Relaxed surfaces of SrRaO2 (P63/mmc)

Miller indices refer to the conventional cell with roughly a = 3.8 Å, c = 13.1 Å. A slab's termination, or an adsorbate's site, needn't be the most stable one. Unless it was free, the lattice is the bulk crystal's, which may come from another functional.

A (10-11) slab (32 O, 16 Ra and 16 Sr atoms), relaxed in r2SCAN:
64
Lattice="7.5737 0 0 1.8934 13.1597 0 0 0 28.6241" pbc="T T F"
Ra 3.83 9.619 8.245
Ra 7.509 9.65 8.244
Sr 7.578 0.112 8.297
O 5.68 7.877 8.939
O 1.876 7.997 8.951
O 1.89 11.149 9.409
O 1.667 1.008 9.51
O 5.91 1.012 9.503
Sr 7.574 6.185 9.744
O 5.672 10.843 9.745
Sr 3.793 6.146 9.767
Ra 3.786 2.424 10.262
O 1.9 4.671 10.285
O 5.676 4.684 10.325
Ra 7.574 2.716 10.751
Sr 3.834 12.318 11.123
Sr 7.532 12.327 11.129
Ra 1.893 8.997 11.502
Ra 5.681 8.937 11.581
O 3.742 7.032 12.072
O 7.626 7.033 12.059
O 3.787 0.302 12.355
O 7.573 0.211 12.528
Sr 1.924 5.327 12.757
Sr 5.646 5.318 12.775
O 7.6 10.381 12.943
O 3.763 10.377 12.952
O 3.791 3.686 13.413
O 7.567 3.661 13.426
Ra 1.923 1.736 13.879
Ra 5.65 1.748 13.894
Sr 5.681 11.5 14.336
Sr 1.893 11.551 14.288
Ra 7.604 8.143 14.73
Ra 3.757 8.155 14.745
O 1.889 6.204 15.211
O 5.687 6.23 15.198
O 3.811 12.673 15.672
O 7.548 12.669 15.681
Sr 7.608 4.572 15.849
Sr 3.757 4.564 15.867
O 5.681 9.68 16.096
O 1.893 9.588 16.269
O 1.938 2.859 16.552
O 5.628 2.858 16.565
Ra 7.573 0.954 17.043
Ra 3.787 0.893 17.122
Sr 3.74 10.732 17.502
Sr 7.615 10.724 17.495
Ra 5.68 7.175 17.873
O 3.78 5.219 18.339
O 7.578 5.206 18.299
Ra 1.894 7.467 18.362
Sr 1.887 3.745 18.857
Sr 5.679 3.706 18.88
O 1.901 12.207 18.879
O 4.013 8.883 19.114
O 7.343 8.879 19.121
O 5.683 11.901 19.215
O 3.804 1.893 19.674
O 7.574 2.014 19.685
Sr 5.676 9.779 20.327
Ra 5.745 0.241 20.38
Ra 1.85 0.272 20.38

A (0001) slab (8 O, 4 Ra and 4 Sr atoms), relaxed in r2SCAN:
16
Lattice="3.7868 0 0 0 6.559 0 0 0 28.6645" pbc="T T F"
Ra 1.893 5.716 8.279
O 0 4.649 9.576
O 1.893 0.862 9.933
Sr 1.893 3.136 10.99
Sr 0 0.003 11.296
O 0 2.242 12.494
O 1.893 5.346 12.669
Ra 0 4.301 14.251
Ra 1.893 1.021 14.413
O 0 2.066 15.996
O 1.893 5.521 16.171
Sr 1.893 3.283 17.369
Sr 0 6.415 17.674
O 0 4.142 18.731
O 1.893 1.37 19.088
Ra 0 2.437 20.386

A (11-20) slab (24 O, 12 Ra and 12 Sr atoms), relaxed in r2SCAN:
48
Lattice="6.559 0 0 0 12.7445 0 0 0 25.3871" pbc="T T F"
Ra 3.79 3.186 7.646
Ra 2.769 9.558 7.646
Sr 0 0 8.205
O 2.03 1.504 8.231
O 2.03 4.868 8.231
Sr 0 6.372 8.205
O 4.529 7.876 8.231
O 4.529 11.24 8.231
O 5.323 1.46 9.637
O 5.323 4.912 9.637
O 1.236 7.832 9.637
O 1.236 11.285 9.637
Sr 3.279 0 9.8
Sr 3.279 6.372 9.8
Ra 0.874 3.186 9.903
Ra 5.685 9.558 9.903
Ra 4.24 3.186 11.643
Ra 2.319 9.558 11.643
Sr 0 0 11.842
Sr 0 6.372 11.842
O 2.137 1.434 11.875
O 2.137 4.938 11.875
O 4.422 7.807 11.875
O 4.422 11.31 11.875
Sr 3.279 0 13.545
O 5.416 1.434 13.512
O 5.416 4.938 13.512
Sr 3.279 6.372 13.545
O 1.143 7.807 13.512
O 1.143 11.31 13.512
Ra 0.961 3.186 13.744
Ra 5.598 9.558 13.744
Ra 4.153 3.186 15.484
Ra 2.406 9.558 15.484
Sr 0 0 15.587
Sr 0 6.372 15.587
O 2.044 1.46 15.75
O 2.044 4.912 15.75
O 4.515 7.832 15.75
O 4.515 11.285 15.75
Sr 3.279 0 17.182
O 5.31 1.504 17.156
O 5.31 4.868 17.156
Sr 3.279 6.372 17.182
O 1.249 7.876 17.156
O 1.249 11.24 17.156
Ra 0.51 3.186 17.741
Ra 6.049 9.558 17.741

A (10-13) slab (32 O, 16 Ra and 16 Sr atoms), relaxed in r2SCAN with the first 22 atoms held:
64
Lattice="7.5737 0 0 1.8934 16.1003 0 0 0 26.3038" pbc="T T F"
Ra 1.893 2.89 11.224
Ra 5.68 2.89 11.224
O 3.787 8.561 11.459
O 7.574 8.561 11.459
Sr 3.787 6.08 12.305
Sr 7.574 6.08 12.305
O 3.787 3.599 13.152
O 7.574 3.599 13.152
Ra 1.893 9.27 13.387
Ra 5.68 9.27 13.387
O 3.787 11.315 13.585
O 7.574 11.315 13.585
Sr 1.893 13.128 13.603
Sr 5.68 13.128 13.603
O 3.787 14.941 13.622
O 7.574 14.941 13.622
Ra 3.787 0.886 13.82
Ra 7.574 0.886 13.82
O 1.893 6.557 14.055
O 5.68 6.557 14.055
Sr 1.893 4.076 14.901
Sr 5.68 4.076 14.901
Ra 1.895 13.285 8.291
Ra 5.68 13.265 8.284
O 7.572 7.328 8.367
Sr 7.576 0.956 8.544
Ra 3.787 4.645 8.481
O 3.765 15.143 8.5
O 7.596 15.14 8.499
Sr 3.786 0.864 8.574
O 2.035 2.664 8.552
O 5.538 2.663 8.554
Ra 7.573 4.943 8.586
O 1.881 10.719 9.191
O 5.69 10.73 9.17
Sr 1.733 8.265 9.67
Sr 5.843 8.269 9.666
O 1.978 5.505 10.422
O 5.596 5.505 10.422
Ra 3.787 11.226 10.785
Ra 7.573 11.323 10.815
O 1.886 13.471 10.919
O 5.688 13.486 10.872
O 7.574 0.858 10.98
O 3.786 0.829 11.09
Sr 3.781 15.101 11.062
Sr 7.581 15.122 11.06
O 1.757 1.66 15.896
O 5.816 1.659 15.897
Ra 3.787 7.112 16.084
Ra 7.572 7.193 16.095
O 1.888 9.27 16.053
O 5.686 9.285 16.059
Sr 3.766 11.049 16.069
Sr 7.591 11.069 16.07
O 1.895 12.779 16.144
O 5.685 12.957 16.072
O 3.787 4.454 16.428
O 7.573 4.539 16.456
Ra 3.817 14.758 16.577
Ra 7.548 14.767 16.578
Sr 3.786 2.128 17.238
Sr 7.574 2.459 17.265
O 5.682 15.95 17.777
